Relaxed surfaces of KAcS2 (R-3m)

Miller indices refer to the conventional cell with roughly a = 4.4 Å, c = 21.8 Å. A slab's termination, or an adsorbate's site, needn't be the most stable one. Unless it was free, the lattice is the bulk crystal's, which may come from another functional.

A (10-14) slab (5 Ac, 5 K and 10 S atoms), relaxed in r2SCAN+rVV10:
20
Lattice="4.4101 0 0 0 8.8923 0 0 0 28.5884" pbc="T T F"
K 2.205 2.376 7.986
S 0 4.792 7.968
Ac 2.205 6.7 8.15
S 0 8.77 8.166
S 2.205 6.938 11.039
Ac 0 0.108 11.136
K 0 4.515 11.174
S 2.205 2.121 11.294
S 0 0.225 14.144
Ac 2.205 2.259 14.294
K 2.205 6.705 14.294
S 0 4.293 14.444
S 2.205 2.397 17.294
K 0 0.003 17.415
Ac 0 4.41 17.452
S 2.205 6.473 17.549
S 0 4.64 20.423
Ac 2.205 6.711 20.439
K 2.205 2.142 20.603
S 0 8.618 20.621

A (0001) slab (4 Ac, 4 K and 8 S atoms), relaxed in r2SCAN+rVV10:
16
Lattice="4.4101 0 0 0 7.6385 0 0 0 30.3796" pbc="T T F"
K 0 0.084 8.222
S 2.205 6.442 9.887
S 0 2.479 10.028
Ac 0 5.068 11.459
Ac 2.205 1.285 11.631
S 2.205 3.876 13.107
S 0 7.573 13.162
K 0 2.575 15.188
K 2.205 6.337 15.191
S 2.205 1.338 17.217
S 0 5.036 17.272
Ac 0 7.627 18.749
Ac 2.205 3.843 18.92
S 2.205 6.433 20.351
S 0 2.469 20.493
K 2.205 1.189 22.157

A (10-17) slab (12 Ac, 12 K and 24 S atoms), relaxed in r2SCAN+rVV10:
48
Lattice="8.8202 0 0 -2.2051 11.5134 0 0 0 30.3092" pbc="T T F"
K 6.617 11.159 7.936
S -0.071 9.096 8.709
S 4.483 9.094 8.708
Ac 2.204 7.206 9.215
Ac 6.618 7.109 9.339
S 0.041 5.252 9.602
S 4.371 5.276 9.623
K 6.57 3.053 10.342
K 2.243 3.07 10.363
S -0.001 0.716 10.972
S 4.41 0.726 11.122
Ac 0.018 10.24 11.451
Ac 4.392 10.237 11.451
S 2.203 8.224 11.932
S 6.617 8.236 12.008
K 0.023 5.927 12.783
K 4.388 5.934 12.792
S 6.612 3.64 13.511
S 2.209 3.646 13.567
Ac 4.411 1.634 13.949
Ac -0.001 1.65 13.896
S -0.017 11.157 14.321
S 4.428 11.155 14.322
K 2.203 8.864 15.145
K 6.617 8.873 15.164
S 0.017 6.581 15.988
S 4.392 6.583 15.987
Ac 2.206 4.574 16.413
Ac 6.614 4.59 16.361
S -0.004 2.578 16.742
S 4.413 2.584 16.798
K 2.182 0.296 17.526
K 6.637 0.29 17.518
S 2.203 9.501 18.301
S 6.617 9.513 18.377
Ac -0.018 7.497 18.858
Ac 4.428 7.5 18.858
S 6.615 5.498 19.187
S 2.206 5.507 19.337
K -0.038 3.154 19.946
K 4.455 3.17 19.968
S 6.655 0.948 20.686
S 2.165 0.972 20.708
Ac 2.202 10.628 20.97
Ac 6.616 10.531 21.095
S 0.071 8.642 21.601
S 4.337 8.643 21.601
K 2.204 6.578 22.373

A (1 0 -1 10) slab (7 Ac, 7 K and 14 S atoms), relaxed in r2SCAN+rVV10:
28
Lattice="4.4101 0 0 0 14.6702 0 0 0 28.6839" pbc="T T F"
S 0 2.39 8.009
Ac 2.205 0.632 8.79
K 0 7.876 8.795
S 0 13.436 9.481
S 2.205 6.017 9.759
Ac 0 4.001 10.392
K 2.205 11.508 10.634
S 2.205 2.162 11.301
S 0 9.243 11.644
K 0 0.042 12.459
Ac 2.205 7.299 12.453
S 0 5.421 13.135
S 2.205 12.543 13.629
K 2.205 3.314 14.342
Ac 0 10.649 14.342
S 2.205 8.756 15.055
S 0 1.207 15.549
K 0 6.586 16.225
Ac 2.205 14 16.231
S 0 12.056 17.04
S 2.205 4.467 17.383
K 2.205 9.791 18.05
Ac 0 2.628 18.292
S 2.205 0.612 18.925
S 0 7.863 19.203
Ac 2.205 5.996 19.894
K 0 13.423 19.889
S 0 4.239 20.675
